Relaxed crystal structures

TlPb2S2Cl (I4/mmm), relaxed in r2SCAN+rVV10:
{"group": "I4/mmm", "cell": {"a": 4.28, "c": 18.47}, "sites": [["Tl", "2a", 0, 0, 0], ["Cl", "2b", 0, 0, 0.5], ["S", "4e", 0, 0, 0.1763], ["Pb", "4e", 0, 0, 0.3255]]}

TlPb2Te2Br (I4/mmm), relaxed in r2SCAN+rVV10:
{"group": "I4/mmm", "cell": {"a": 4.613, "c": 19.673}, "sites": [["Tl", "2a", 0, 0, 0], ["Br", "2b", 0, 0, 0.5], ["Te", "4e", 0, 0, 0.1717], ["Pb", "4e", 0, 0, 0.3285]]}

TlPb2S2Cl (Cmme), relaxed in r2SCAN+rVV10:
{"group": "Cmme", "cell": {"a": 5.99, "b": 18.295, "c": 6.087}, "sites": [["Tl", "4g", 0, 0.25, 0.1998], ["Pb", "8m", 0, 0.0768, 0.7392], ["S", "8m", 0, 0.0744, 0.2616], ["Cl", "4g", 0, 0.25, 0.6769]]}

TlPbSeCl (P4/nmm), relaxed in r2SCAN+rVV10:
{"group": "P4/nmm", "origin": 2, "cell": {"a": 4.39, "c": 12.595}, "sites": [["Pb", "2c", 0.25, 0.25, 0.8867], ["Se", "2c", 0.25, 0.25, 0.1207], ["Tl", "2c", 0.25, 0.25, 0.3757], ["Cl", "2c", 0.25, 0.25, 0.6437]]}

TlPbTeBr (Cmcm), relaxed in r2SCAN+rVV10:
{"group": "Cmcm", "cell": {"a": 4.556, "b": 25.316, "c": 4.649}, "sites": [["Tl", "4c", 0, 0.0543, 0.25], ["Te", "4c", 0, 0.1845, 0.25], ["Pb", "4c", 0, 0.3097, 0.25], ["Br", "4c", 0, 0.4337, 0.25]]}

TlPb2Te2Br (I4/mmm), relaxed in r2SCAN:
{"group": "I4/mmm", "cell": {"a": 4.65, "c": 19.927}, "sites": [["Tl", "2a", 0, 0, 0], ["Br", "2b", 0, 0, 0.5], ["Te", "4e", 0, 0, 0.1723], ["Pb", "4e", 0, 0, 0.3271]]}

TlPb2Se2Cl (I4/mmm), relaxed in r2SCAN:
{"group": "I4/mmm", "cell": {"a": 4.415, "c": 19.008}, "sites": [["Tl", "2a", 0, 0, 0], ["Cl", "2b", 0, 0, 0.5], ["Se", "4e", 0, 0, 0.1746], ["Pb", "4e", 0, 0, 0.3264]]}

TlPbSCl (Cmc21), relaxed in r2SCAN:
{"group": "Cmc2_1", "cell": {"a": 4.259, "b": 24.372, "c": 4.491}, "sites": [["Tl", "4a", 0, 0.0612, 0.272], ["S", "4a", 0, 0.1904, 0.2352], ["Pb", "4a", 0, 0.3069, 0.3065], ["Cl", "4a", 0, 0.4315, 0.27]]}

TlPb2Te2Cl (I4/mmm), relaxed in r2SCAN:
{"group": "I4/mmm", "cell": {"a": 4.617, "c": 19.626}, "sites": [["Tl", "2a", 0, 0, 0], ["Cl", "2b", 0, 0, 0.5], ["Te", "4e", 0, 0, 0.1731], ["Pb", "4e", 0, 0, 0.3307]]}

TlPbTeI (Cmc21), relaxed in r2SCAN+rVV10:
{"group": "Cmc2_1", "cell": {"a": 4.642, "b": 26.114, "c": 4.797}, "sites": [["Tl", "4a", 0, 0.0553, 0.25], ["Te", "4a", 0, 0.1853, 0.2512], ["Pb", "4a", 0, 0.3055, 0.2956], ["I", "4a", 0, 0.4325, 0.2477]]}

TlPb2Te2Br (Immm), relaxed in r2SCAN:
{"group": "Immm", "cell": {"a": 6.589, "b": 4.602, "c": 14.275}, "sites": [["Tl", "2a", 0, 0, 0], ["Br", "2b", 0, 0.5, 0.5], ["Pb", "4i", 0, 0, 0.3253], ["Te", "4j", 0.5, 0, 0.3212]]}

TlPbTeI (Ama2), relaxed in r2SCAN+rVV10:
{"group": "Ama2", "cell": {"a": 4.736, "b": 26.147, "c": 4.673}, "sites": [["Tl", "4b", 0.25, 0.0552, 0], ["Te", "4b", 0.25, 0.1852, 0.0014], ["Pb", "4b", 0.25, 0.3052, 0.0249], ["I", "4b", 0.25, 0.4322, -0.001]]}

TlPbSCl (Cmcm), relaxed in r2SCAN+rVV10:
{"group": "Cmcm", "cell": {"a": 4.269, "b": 24.036, "c": 4.343}, "sites": [["Tl", "4c", 0, 0.0593, 0.25], ["Pb", "4c", 0, 0.3071, 0.25], ["S", "4c", 0, 0.1887, 0.25], ["Cl", "4c", 0, 0.4317, 0.25]]}
